Relaxed point defects in Cu2GaAlS4 (I-4)

Each is one defect in a periodic cell, named by the atoms that it adds and removes. Nearby atoms may have rearranged, and its site needn't be the most stable one. Unless it was free, the lattice is the bulk crystal's, which may come from another functional.

One Cu vacancy (Al8Cu15Ga8S32), relaxed in r2SCAN:
63
Lattice="-10.6154 0 0 0 -10.6154 0 15.9231 15.9231 10.4902" pbc="T T T"
Cu -5.306 -10.615 -0.001
Ga -7.982 -7.997 0.042
Ga -2.633 -7.926 0.042
Cu -5.309 -5.309 -0.001
Cu -0.022 -5.334 0.028
Ga -7.963 -2.655 0.004
Ga -2.653 -2.653 0.004
Cu 0.022 0.026 0.028
S -6.651 -6.618 1.323
S -3.969 -3.987 1.322
S 1.346 -3.996 1.321
S -6.647 -1.321 1.322
S -1.346 -1.311 1.321
S -3.964 1.31 1.323
S -1.326 -6.653 1.36
S 1.326 1.345 1.36
Al -2.633 -5.327 2.592
Cu -5.308 -2.654 2.623
Cu 0 -2.654 2.622
Al 2.633 0.019 2.592
Cu -5.308 2.654 2.623
Al 2.634 -5.329 2.653
Al -2.634 0.021 2.653
S -1.343 -3.998 3.923
S 3.974 -3.993 3.923
S -3.974 -1.315 3.923
S 1.343 -1.31 3.923
S -1.309 1.328 3.885
S 3.965 1.308 3.924
S -3.965 3.999 3.924
S 1.309 3.98 3.885
Ga -0.035 0.021 5.204
Ga 5.307 0.001 5.241
Cu -2.628 2.632 5.218
Cu 2.628 2.676 5.218
Ga 0.035 5.287 5.204
Ga 5.308 5.307 5.241
Cu 2.653 7.963 5.246
Cu 7.962 7.96 5.246
S 1.306 1.33 6.554
S 6.622 1.341 6.564
S 3.994 3.967 6.564
S 9.309 3.978 6.554
S 1.308 6.645 6.564
S 6.615 6.646 6.573
S 4 9.278 6.573
S 9.308 9.278 6.564
Al 10.615 2.654 7.849
Al 5.308 2.654 7.868
Cu 2.656 5.315 7.868
Cu 7.969 5.305 7.867
Al 5.308 7.962 7.886
Al 10.615 7.962 7.868
Cu 2.646 10.618 7.867
Cu 7.959 10.608 7.868
S 6.621 3.968 9.172
S 11.931 3.962 9.163
S 3.984 6.656 9.181
S 9.299 6.654 9.171
S 6.632 9.267 9.181
S 11.932 9.269 9.171
S 3.995 11.955 9.172
S 9.299 11.962 9.163

Mg in place of one Al atom (Al15Cu32Ga16MgS64, charge -1), relaxed in r2SCAN:
128
Lattice="0 -10.6154 -10.4902 -10.6154 0 -10.4902 10.6154 0 -10.4902" pbc="T T T"
S -1.332 -9.325 -27.549
S 1.385 -9.343 -24.977
S -1.388 -6.586 -24.976
S -3.999 -9.277 -24.913
Al -5.292 -7.962 -23.6
Mg -0.001 -7.965 -23.598
Al 5.285 -7.967 -23.598
Al 0.001 -2.68 -23.6
S -6.623 -9.272 -22.307
S 3.983 -9.269 -22.293
S -3.988 -6.664 -22.291
S -1.316 -3.974 -22.289
S -1.385 -9.357 -22.231
S 1.382 -6.573 -22.23
Ga -7.957 -7.968 -20.976
Ga -2.655 -8.017 -20.979
Ga 7.949 -7.964 -20.979
Ga 2.655 -7.912 -20.981
Cu -5.302 -5.316 -20.984
Cu 5.304 -5.315 -20.984
Ga -2.655 -2.665 -20.987
Ga 2.653 -2.667 -20.98
Cu 0 -0.008 -20.985
Cu 0.004 -5.304 -20.948
S -9.269 -9.305 -19.659
S 1.359 -9.294 -19.658
S 6.654 -9.315 -19.656
S -6.661 -6.617 -19.654
S -1.361 -6.634 -19.655
S -3.96 -3.998 -19.653
S -1.357 -1.32 -19.662
S -3.989 -9.305 -19.62
S 3.986 -6.623 -19.622
S 1.357 -3.987 -19.634
Al 2.648 -10.607 -18.363
Cu -0.001 -7.968 -18.363
Cu 5.314 -7.984 -18.355
Cu 10.611 -7.963 -18.36
Cu -5.319 -7.946 -18.352
Al -2.653 -5.323 -18.362
Cu -0.021 -2.665 -18.372
Al -2.647 -0.002 -18.35
Al 2.652 -0.014 -18.359
Al 2.664 -5.309 -18.35
S -6.636 -9.325 -17.075
S -1.339 -9.316 -17.05
S 3.968 -9.314 -17.053
S -9.289 -6.605 -17.058
S -3.972 -6.617 -17.051
S 1.335 -6.617 -17.053
S 6.632 -6.609 -17.077
S -6.647 -4.007 -17.059
S -1.348 -4.006 -17.06
S -3.977 -1.31 -17.062
S 1.336 -1.34 -17.091
S 3.97 -3.997 -17.046
Cu -7.953 -7.968 -15.776
Cu 7.95 -7.962 -15.773
Cu -2.658 -7.971 -15.735
Cu 2.654 -7.964 -15.736
Ga -5.314 -5.315 -15.729
Ga 0 -5.302 -15.737
Ga 5.315 -5.309 -15.734
Ga 10.563 -5.31 -15.735
Cu -7.965 -2.666 -15.739
Cu -2.655 -2.65 -15.741
Cu 2.649 -2.654 -15.737
Cu 7.965 -2.665 -15.736
Ga -5.308 -0.001 -15.73
Ga 0.049 -0.003 -15.737
Ga 5.298 -0.009 -15.731
S -4.012 -9.279 -14.405
S 1.299 -9.282 -14.413
S -6.622 -6.653 -14.423
S -1.305 -6.65 -14.413
S 4.005 -6.652 -14.409
S -9.316 -3.978 -14.42
S -4.007 -3.965 -14.414
S 1.302 -3.967 -14.405
S 6.607 -3.964 -14.41
S 4.004 -1.352 -14.409
S -6.615 -1.348 -14.412
S -1.305 -1.335 -14.423
Al -0.002 -7.965 -13.111
Cu -7.945 -5.304 -13.116
Cu -2.658 -5.307 -13.121
Cu 2.655 -5.31 -13.116
Cu 7.958 -5.305 -13.114
Al -5.309 -2.656 -13.104
Al 5.305 -2.659 -13.117
Al -0.007 -2.636 -13.115
Cu -2.672 -0.008 -13.121
Cu 2.652 -0.017 -13.119
Cu 7.956 -0.006 -13.114
S -1.319 -9.271 -11.809
S -3.997 -6.657 -11.818
S 1.314 -6.661 -11.81
S -6.617 -3.96 -11.812
S -1.319 -3.957 -11.817
S 3.994 -3.965 -11.809
S -9.304 -1.357 -11.814
S -4.004 -1.352 -11.811
S 6.615 -1.354 -11.81
S 1.31 -1.343 -11.802
Cu -0.006 -5.309 -10.497
Ga 2.647 -2.654 -10.498
Ga -2.658 -2.647 -10.491
Cu -5.306 0.001 -10.492
Cu -0.003 -0.012 -10.462
Cu 5.297 -0.005 -10.496
S -1.355 -6.626 -9.172
S -3.967 -3.994 -9.176
S 1.348 -3.995 -9.172
S -6.654 -1.319 -9.175
S 3.952 -1.319 -9.164
S -1.361 -1.327 -9.147
Al -2.658 -5.3 -7.871
Al 2.64 -5.313 -7.86
Cu -5.309 -2.656 -7.872
Cu 5.303 -2.658 -7.874
Cu 0.016 -2.648 -7.882
Al -2.667 -0.006 -7.859
S -1.34 -3.976 -6.602
S -3.972 -1.319 -6.555
S 1.345 -1.31 -6.569
Ga -0.005 -0.017 -5.245
S -1.307 -1.35 -3.911
Cu 2.651 -0.007 -2.628

Mg in place of one Al atom (Al15Cu32Ga16MgS64, atomic moments summing to 0.9 μB), relaxed in r2SCAN:
128
Lattice="0 -10.6154 -10.4902 -10.6154 0 -10.4902 10.6154 0 -10.4902" pbc="T T T"
S -1.332 -9.323 -27.549
S 1.384 -9.345 -24.984
S -1.39 -6.586 -24.983
S -4.001 -9.279 -24.914
Al -5.299 -7.961 -23.601
Mg -0.002 -7.966 -23.604
Al 5.292 -7.969 -23.602
Al 0.001 -2.673 -23.603
S -6.623 -9.274 -22.307
S 3.981 -9.269 -22.297
S -3.987 -6.665 -22.294
S -1.317 -3.973 -22.29
S -1.384 -9.358 -22.229
S 1.38 -6.574 -22.23
Ga -7.961 -7.969 -20.981
Ga -2.659 -8.015 -20.978
Ga 7.952 -7.964 -20.983
Ga 2.658 -7.915 -20.981
Cu -5.302 -5.32 -20.985
Cu 0.005 -5.304 -20.951
Cu 5.303 -5.314 -20.986
Ga 2.655 -2.663 -20.985
S -9.272 -9.305 -19.661
S 1.357 -9.294 -19.661
S 6.652 -9.313 -19.659
S -6.66 -6.621 -19.657
S -1.36 -6.635 -19.657
S -3.964 -4 -19.655
S -1.353 -1.321 -19.662
S -3.993 -9.306 -19.622
S 3.989 -6.623 -19.623
S 1.357 -3.987 -19.64
Al 2.65 -10.609 -18.364
Cu -5.323 -7.95 -18.35
Cu -0.001 -7.969 -18.365
Cu 5.317 -7.981 -18.354
Cu 10.61 -7.964 -18.362
Al -2.656 -5.321 -18.362
Cu -0.018 -2.669 -18.374
Cu 5.305 -2.658 -18.362
Al -2.648 -0.002 -18.355
Al 2.649 -0.014 -18.364
Al 2.662 -5.312 -18.349
S -6.637 -9.327 -17.072
S -1.34 -9.315 -17.053
S 3.969 -9.311 -17.054
S -9.29 -6.608 -17.058
S -3.974 -6.62 -17.053
S 1.334 -6.619 -17.054
S 6.631 -6.607 -17.074
S -6.649 -4.004 -17.062
S -1.347 -4.007 -17.06
S -3.974 -1.312 -17.064
S 1.335 -1.344 -17.093
S 3.969 -3.997 -17.047
Cu -7.952 -7.971 -15.775
Cu 7.946 -7.959 -15.774
Cu -2.658 -7.971 -15.737
Cu 2.651 -7.966 -15.738
Ga -5.311 -5.31 -15.736
Ga -0.002 -5.308 -15.736
Ga 5.308 -5.308 -15.73
Ga 10.566 -5.305 -15.739
Cu -2.652 -2.65 -15.741
Cu 2.648 -2.654 -15.739
Cu 7.964 -2.667 -15.737
Ga -5.31 -0.006 -15.736
Ga 0.044 -0.01 -15.742
Ga 5.302 -0.012 -15.729
S -4.009 -9.281 -14.409
S 1.3 -9.282 -14.413
S -6.621 -6.651 -14.424
S -1.308 -6.652 -14.414
S 3.999 -6.653 -14.411
S -9.315 -3.979 -14.419
S -4.004 -3.966 -14.417
S 1.303 -3.969 -14.409
S 6.608 -3.963 -14.409
S 4.001 -1.356 -14.408
S -6.62 -1.347 -14.416
S -1.307 -1.335 -14.421
Al -0.003 -7.966 -13.112
Cu -7.947 -5.307 -13.115
Cu -2.66 -5.31 -13.123
Cu 2.652 -5.311 -13.117
Cu 7.962 -5.306 -13.118
Al -5.31 -2.656 -13.112
Al 5.305 -2.66 -13.112
Al -0.007 -2.643 -13.118
Cu -2.673 -0.004 -13.118
Cu 2.645 -0.016 -13.124
Cu 7.956 -0.007 -13.116
S -1.32 -9.273 -11.812
S -3.999 -6.657 -11.818
S 1.313 -6.66 -11.812
S -6.615 -3.962 -11.815
S -1.32 -3.96 -11.819
S 3.994 -3.971 -11.809
S -9.303 -1.355 -11.815
S -4.007 -1.352 -11.814
S 6.615 -1.351 -11.81
S 1.311 -1.346 -11.802
Cu -0.007 -5.31 -10.5
Ga -2.661 -2.654 -10.498
Ga 2.653 -2.66 -10.496
Ga 7.955 -2.662 -10.493
Cu -5.307 -0.002 -10.493
Cu -0.006 -0.017 -10.465
Cu 5.296 -0.002 -10.499
Cu 10.614 -0.008 -10.497
S -1.353 -6.626 -9.174
S -3.97 -3.994 -9.177
S 1.344 -3.996 -9.174
S -6.652 -1.321 -9.175
S -1.363 -1.328 -9.153
S 3.955 -1.319 -9.167
Al -2.656 -5.301 -7.876
Al 2.642 -5.313 -7.865
Cu 5.303 -2.658 -7.876
Cu 0.012 -2.645 -7.885
Al -2.668 -0.004 -7.858
S -1.341 -3.974 -6.604
S -3.974 -1.323 -6.556
S 1.342 -1.31 -6.57
Cu 2.646 -2.666 -5.25
Ga -0.006 -0.013 -5.244
S -1.31 -1.35 -3.916
Cu 2.651 -0.006 -2.628

P in place of one S atom (Al6Cu12Ga6PS23, charge +1), relaxed in r2SCAN:
48
Lattice="2.6538 -7.9615 -5.2451 2.6538 7.9615 -5.2451 7.9615 -2.6538 5.2451" pbc="T T T"
Al 7.94 -0.015 -7.858
Cu 4.955 -2.37 -7.536
S 3.897 1.306 -6.695
S 3.956 -4.059 -6.549
S 6.616 -1.284 -6.531
Ga 5.222 0.091 -5.277
Cu 7.909 -2.636 -5.23
Ga 5.253 -5.318 -5.148
S 4.514 3.398 -4.169
P 6.289 1.818 -4.144
S 3.973 -1.304 -3.962
S 9.264 -1.3 -3.974
S 3.954 -6.666 -3.874
S 6.622 -3.97 -3.925
S 11.922 -3.934 -3.929
Al 10.541 -2.651 -2.682
Al 5.344 -2.573 -2.704
Cu 2.636 -5.264 -2.63
Cu 7.952 -5.315 -2.624
Cu 2.622 -0.033 -2.611
Cu 7.986 5.278 -2.606
Cu 8.213 -0.134 -2.403
Al 5.353 2.546 -2.194
S 9.279 -3.958 -1.35
S 4.081 -3.923 -1.444
S 9.302 -9.287 -1.311
S 6.614 -6.653 -1.337
S 1.333 -1.395 -1.269
S 6.618 -1.284 -1.328
S 9.347 1.406 -1.286
S 3.887 1.26 -1.181
S 6.668 4.012 -1.197
Ga 2.771 -2.7 -0.053
Ga 7.971 -7.939 -0.022
Cu 5.308 -5.289 -0.043
Cu 10.62 -5.294 -0.04
Ga 7.972 -2.638 -0.019
Cu 0.028 -0.002 -0.007
Cu 10.616 -0.037 -0.045
Cu 5.299 -0.036 0.081
Ga 7.98 2.643 0.072
S 9.274 -6.604 1.296
S 6.671 -3.971 1.308
S 9.286 -1.324 1.324
S 6.657 1.301 1.35
S 3.948 -1.371 1.376
Al 7.992 -5.283 2.597
Al 7.956 -0.04 2.621

P in place of one S atom (Al16Cu32Ga16PS63, charge -1), relaxed in r2SCAN:
128
Lattice="0 -10.6154 -10.4902 -10.6154 0 -10.4902 10.6154 0 -10.4902" pbc="T T T"
Al -2.645 -10.603 -28.836
S -1.346 -9.322 -27.553
Ga -5.297 -10.61 -26.22
Ga 5.279 -10.611 -26.229
Cu -2.631 -7.959 -26.23
Cu 2.64 -7.972 -26.23
Ga -0.008 -5.342 -26.22
Ga 0.075 -10.535 -26.15
S -3.993 -9.27 -24.9
P 1.424 -9.262 -24.889
S -1.322 -6.63 -24.881
Cu 2.646 -10.61 -23.616
Al 0.039 -7.993 -23.635
Al 5.292 -7.962 -23.6
Cu 2.652 -5.322 -23.603
Al 0.002 -2.661 -23.604
S -6.623 -9.265 -22.305
S -1.324 -9.258 -22.292
S 4.013 -9.271 -22.276
S -3.998 -6.651 -22.298
S 1.297 -6.629 -22.281
S -1.319 -3.955 -22.296
Cu -5.306 -10.613 -20.985
Cu -0.001 -10.609 -20.992
Ga -7.962 -7.965 -20.971
Ga -2.647 -7.97 -20.989
Ga 7.954 -7.96 -20.978
Ga 2.645 -7.949 -21.009
Cu -0.01 -5.294 -20.967
S -9.267 -9.299 -19.653
S -3.957 -9.3 -19.657
S 1.354 -9.297 -19.661
S 6.656 -9.3 -19.653
S -6.658 -6.614 -19.656
S -1.352 -6.621 -19.651
S 3.955 -6.621 -19.656
S -3.961 -3.991 -19.655
S 1.353 -3.99 -19.653
S -1.352 -1.311 -19.66
Al 2.655 -10.609 -18.36
Cu 0.004 -7.961 -18.364
Cu 5.309 -7.956 -18.363
Cu 10.607 -7.967 -18.354
Cu -5.296 -7.948 -18.374
Al -2.655 -5.309 -18.356
Al 2.658 -5.304 -18.356
Cu -0.01 -2.656 -18.371
Al 2.639 -0.014 -18.334
S -6.629 -9.302 -17.089
S -1.339 -9.307 -17.056
S 3.972 -9.306 -17.054
S -9.272 -6.608 -17.074
S -3.97 -6.61 -17.053
S 1.337 -6.609 -17.055
S 6.651 -6.616 -17.057
S -6.64 -3.998 -17.051
S -1.342 -4.001 -17.062
S 3.966 -3.993 -17.053
S -3.974 -1.304 -17.06
S 1.313 -1.313 -17.074
Cu -2.657 -7.963 -15.735
Cu 2.655 -7.957 -15.739
Ga -5.302 -5.303 -15.717
Ga 0.004 -5.291 -15.732
Ga 5.313 -5.302 -15.744
Cu -7.962 -2.657 -15.734
Cu -2.654 -2.653 -15.748
Cu 2.642 -2.631 -15.748
S -4.014 -9.276 -14.414
S 1.303 -9.273 -14.412
S -6.605 -6.639 -14.42
S -1.304 -6.643 -14.413
S 4.006 -6.641 -14.414
S -9.314 -3.977 -14.413
S -3.996 -3.956 -14.406
S 1.304 -3.955 -14.408
S 6.616 -3.968 -14.413
S 4.009 -1.35 -14.404
S -6.61 -1.339 -14.41
S -1.313 -1.347 -14.433
Cu -2.657 -10.61 -13.122
Al -0.001 -7.956 -13.11
Al 5.313 -7.958 -13.115
Cu -2.65 -5.3 -13.115
Cu 2.651 -5.301 -13.122
Cu 7.954 -5.297 -13.108
Al 5.311 -2.654 -13.118
Al -5.303 -2.65 -13.103
Al -0.014 -2.621 -13.122
Cu -2.631 0.001 -13.121
S -1.316 -9.266 -11.813
S -3.991 -6.65 -11.816
S 1.318 -6.654 -11.811
S -6.623 -3.96 -11.813
S -1.308 -3.957 -11.811
S 3.992 -3.96 -11.813
S 1.321 -1.352 -11.801
S -9.3 -1.35 -11.813
S -3.988 -1.339 -11.811
S 6.623 -1.344 -11.814
Cu 0.003 -10.613 -10.493
Cu -5.307 -5.308 -10.492
Cu -0.001 -5.308 -10.493
Cu 5.306 -5.302 -10.493
Ga -7.956 -2.653 -10.485
Ga -2.65 -2.652 -10.494
Ga 2.639 -2.656 -10.493
Ga 7.96 -2.645 -10.488
Cu 5.318 -0.009 -10.48
S -1.352 -6.622 -9.168
S -3.957 -3.991 -9.166
S 1.345 -3.995 -9.163
S -6.656 -1.307 -9.168
S -1.35 -1.31 -9.166
S 3.953 -1.316 -9.164
Al -2.651 -5.306 -7.864
Al 2.65 -5.301 -7.86
Cu -0.002 -2.651 -7.873
Cu 5.306 -2.652 -7.871
Cu -5.309 -2.65 -7.873
Al -2.66 -0.001 -7.865
S -1.333 -4.003 -6.566
S -3.972 -1.306 -6.562
S 1.341 -1.307 -6.568
Cu -2.65 -2.655 -5.252
Ga 0 -0.002 -5.248
S -1.305 -1.339 -3.921
Cu 2.654 0.001 -2.627

P in place of one S atom (Al16Cu32Ga16PS63, atomic moments summing to 0.8 μB), relaxed in r2SCAN:
128
Lattice="0 -10.6154 -10.4902 -10.6154 0 -10.4902 10.6154 0 -10.4902" pbc="T T T"
S -1.349 -9.317 -27.553
Ga 0.045 -10.563 -26.185
Cu -2.645 -7.966 -26.229
Cu 2.689 -7.992 -26.217
Ga -0.022 -5.322 -26.2
S -4.001 -9.273 -24.898
P 1.388 -9.262 -24.894
S -1.334 -6.632 -24.884
Cu 2.674 -10.586 -23.633
Al 0.006 -7.954 -23.605
Cu 2.643 -5.31 -23.593
Al -0.002 -2.655 -23.596
S -6.626 -9.273 -22.302
S -1.328 -9.263 -22.293
S 4.01 -9.252 -22.278
S -4.003 -6.653 -22.296
S 1.292 -6.621 -22.272
S -1.324 -3.955 -22.295
Cu -0.006 -10.61 -20.983
Ga -7.969 -7.974 -20.979
Ga -2.656 -7.963 -20.981
Ga 7.964 -7.963 -20.973
Ga 2.637 -7.931 -20.985
Cu -0.02 -5.288 -20.962
Ga 2.651 -2.66 -20.977
S -3.965 -9.304 -19.65
S 1.348 -9.293 -19.659
S 6.649 -9.299 -19.657
S -6.668 -6.622 -19.653
S 3.959 -6.617 -19.65
S -3.969 -3.988 -19.656
S -1.357 -1.31 -19.657
S -9.271 -9.305 -19.65
S -1.359 -6.619 -19.65
S 1.348 -3.991 -19.65
Al 2.65 -10.605 -18.355
Cu -5.309 -7.955 -18.365
Cu -0.002 -7.956 -18.363
Cu 5.307 -7.958 -18.36
Cu 10.604 -7.967 -18.356
Al -2.662 -5.305 -18.357
Al 2.655 -5.299 -18.351
Al 7.962 -5.312 -18.351
Cu -0.019 -2.661 -18.374
Al 2.633 -0.032 -18.354
Al 7.96 -10.609 -18.349
Al -7.971 -5.313 -18.346
S -6.625 -9.335 -17.078
S -1.338 -9.305 -17.055
S 3.967 -9.304 -17.054
S -3.978 -6.612 -17.051
S 1.336 -6.61 -17.057
S 6.646 -6.62 -17.053
S -6.656 -3.999 -17.052
S -1.347 -4.001 -17.061
S -3.982 -1.307 -17.059
S 1.31 -1.321 -17.077
S -9.283 -6.641 -17.031
S 3.969 -3.994 -17.048
Cu 2.639 -2.637 -15.75
Ga -0.002 -10.614 -15.731
Ga 5.308 -10.61 -15.729
Cu -2.652 -7.957 -15.739
Cu 2.651 -7.958 -15.738
Ga -5.3 -5.287 -15.729
Ga 0 -5.298 -15.737
Ga 5.306 -5.311 -15.737
Cu -2.66 -2.654 -15.746
S -3.999 -9.273 -14.41
S 1.304 -9.274 -14.409
S -6.597 -6.626 -14.394
S -1.304 -6.642 -14.412
S 3.998 -6.644 -14.409
S -9.316 -3.973 -14.407
S -3.998 -3.957 -14.403
S 1.302 -3.958 -14.412
S 6.617 -3.974 -14.413
S 4.019 -1.359 -14.413
S -6.616 -1.34 -14.41
S -1.321 -1.338 -14.433
Al -5.293 -7.953 -13.102
Al -0.002 -7.959 -13.11
Al 5.305 -7.962 -13.112
Cu -2.645 -5.296 -13.115
Cu 2.645 -5.305 -13.12
Cu 7.95 -5.298 -13.101
Al 5.32 -2.668 -13.111
Al -5.309 -2.646 -13.102
Al -0.018 -2.629 -13.137
Cu -2.647 -0.002 -13.116
S -1.316 -9.269 -11.81
S 1.315 -6.655 -11.808
S -3.98 -6.644 -11.806
S -6.621 -3.963 -11.809
S 3.987 -3.963 -11.812
S -1.303 -3.95 -11.812
S -9.301 -1.349 -11.807
S -3.988 -1.343 -11.807
S 1.317 -1.319 -11.831
S 6.619 -1.345 -11.813
Cu -5.306 -5.307 -10.489
Cu -0.001 -5.308 -10.494
Cu 5.298 -5.306 -10.489
Ga -2.653 -2.655 -10.489
Ga 2.647 -2.648 -10.499
Ga 7.959 -2.646 -10.486
Cu -5.309 -0.002 -10.494
Cu 5.309 -0.003 -10.486
S -1.345 -6.62 -9.165
S -3.957 -3.994 -9.162
S 1.344 -3.994 -9.165
S -6.655 -1.318 -9.171
S -1.345 -1.313 -9.166
S 3.948 -1.314 -9.167
Cu -5.31 -2.656 -7.873
Cu -0.001 -2.653 -7.87
Cu 5.295 -2.651 -7.872
Al -2.651 0 -7.864
S -1.33 -4.007 -6.569
S -3.961 -1.319 -6.566
S 1.336 -1.304 -6.566
Cu -2.644 -2.665 -5.248
Cu 2.645 -2.654 -5.242
Ga -5.291 -0.012 -5.241
S -1.307 -1.341 -3.919
Cu -2.653 0.001 -2.626
Cu 2.649 -0.002 -2.626
Cu -0.001 -0.002 -0.001

One interstitial H atom (Al6Cu12Ga6HS24, charge +1), relaxed in r2SCAN:
49
Lattice="2.6538 -7.9615 -5.2451 2.6538 7.9615 -5.2451 7.9615 -2.6538 5.2451" pbc="T T T"
Cu 5.272 -2.669 -7.874
Al 7.935 0.004 -7.878
Cu 5.293 2.657 -7.865
S 3.943 -4.002 -6.567
S 6.622 -1.325 -6.586
S 3.919 1.31 -6.6
Ga 5.186 -0.09 -5.347
Ga 5.258 -5.314 -5.234
Cu 7.899 -2.677 -5.247
Cu 13.242 -2.656 -5.242
S 6.43 1.495 -4.065
S 9.305 -1.384 -3.967
S 3.941 3.984 -3.972
S 3.961 -6.653 -3.918
S 6.591 -3.991 -3.919
S 11.905 -3.984 -3.936
S 3.967 -1.344 -3.91
H 7.073 0.608 -3.205
Cu 7.935 -5.318 -2.607
Al 5.296 -2.67 -2.639
Al 10.591 -2.696 -2.643
Cu 2.634 0.02 -2.629
Al 5.171 2.763 -2.552
Cu 8.376 -0.37 -2.225
S 9.282 -9.271 -1.326
S 6.593 -6.663 -1.317
S 9.278 -3.98 -1.32
S 3.965 -3.947 -1.33
S 6.591 -1.357 -1.297
S 1.299 -1.321 -1.335
S 3.959 1.347 -1.314
S 9.285 1.421 -1.316
S 6.597 3.992 -1.333
Ga 7.962 -7.952 -0.015
Cu 5.326 -5.267 -0.034
Cu 10.593 -5.322 0.011
Ga 7.953 -2.682 0.016
Ga 2.629 -2.623 -0.016
Cu 5.279 0.009 0.013
Cu 10.538 -0.017 -0.038
Ga 7.894 2.671 0.02
S 9.249 -6.63 1.331
S 6.624 -3.986 1.33
S 3.935 -1.311 1.321
S 9.242 -1.316 1.322
S 6.619 1.312 1.326
Al 7.967 -5.281 2.603
Cu 5.29 -2.629 2.617
Al 7.936 0.001 2.623

One interstitial H atom (Al6Cu12Ga6HS24, charge -1), loosely relaxed in r2SCAN:
49
Lattice="2.6538 -7.9615 -5.2451 2.6538 7.9615 -5.2451 7.9615 -2.6538 5.2451" pbc="T T T"
Cu 5.362 -2.603 -7.837
S 4.037 1.3 -6.602
S 3.994 -3.928 -6.518
S 6.721 -1.298 -6.549
Ga 5.313 -5.277 -5.261
Cu 8.075 -2.707 -5.3
Ga 5.353 0.006 -5.255
Cu 2.726 2.611 -5.291
Cu 2.654 -2.597 -5.24
Ga 5.288 5.296 -5.24
S 6.613 -3.909 -3.954
S 9.37 -1.329 -3.982
S 4.033 -6.642 -3.946
S 11.998 -3.89 -3.934
S 4.007 -1.296 -3.93
S 6.631 1.35 -3.921
S 4.021 3.951 -3.907
Cu 2.689 -5.286 -2.66
Al 10.658 -2.633 -2.661
Cu 7.996 -0.023 -2.682
Al 5.337 -7.954 -2.639
Cu 7.856 -5.225 -2.579
Al 5.307 -2.621 -2.645
Cu 2.639 0.002 -2.625
Al 5.38 2.696 -2.581
Cu 8.008 5.323 -2.558
S 9.424 -9.139 -1.463
S 9.313 -3.931 -1.367
S 9.367 1.295 -1.414
S 3.973 1.385 -1.366
S 6.606 -6.649 -1.3
S 4.003 -3.935 -1.342
S 1.318 -1.349 -1.333
S 6.63 -1.326 -1.349
S 6.77 3.867 -1.269
Ga 8.048 -7.971 -0.083
Cu 5.217 -0.042 -0.061
Cu 5.299 -5.282 0.012
Ga 7.971 -2.647 -0.027
Ga 8.136 2.391 0.244
S 9.297 -6.606 1.289
S 6.666 -3.974 1.302
S 3.96 -1.356 1.331
S 9.297 -1.353 1.266
S 6.374 1.343 1.313
H 8.988 1.333 1.302
Al 8.088 0.272 2.36
Al 7.973 -5.306 2.584
Cu 7.953 -2.563 5.165
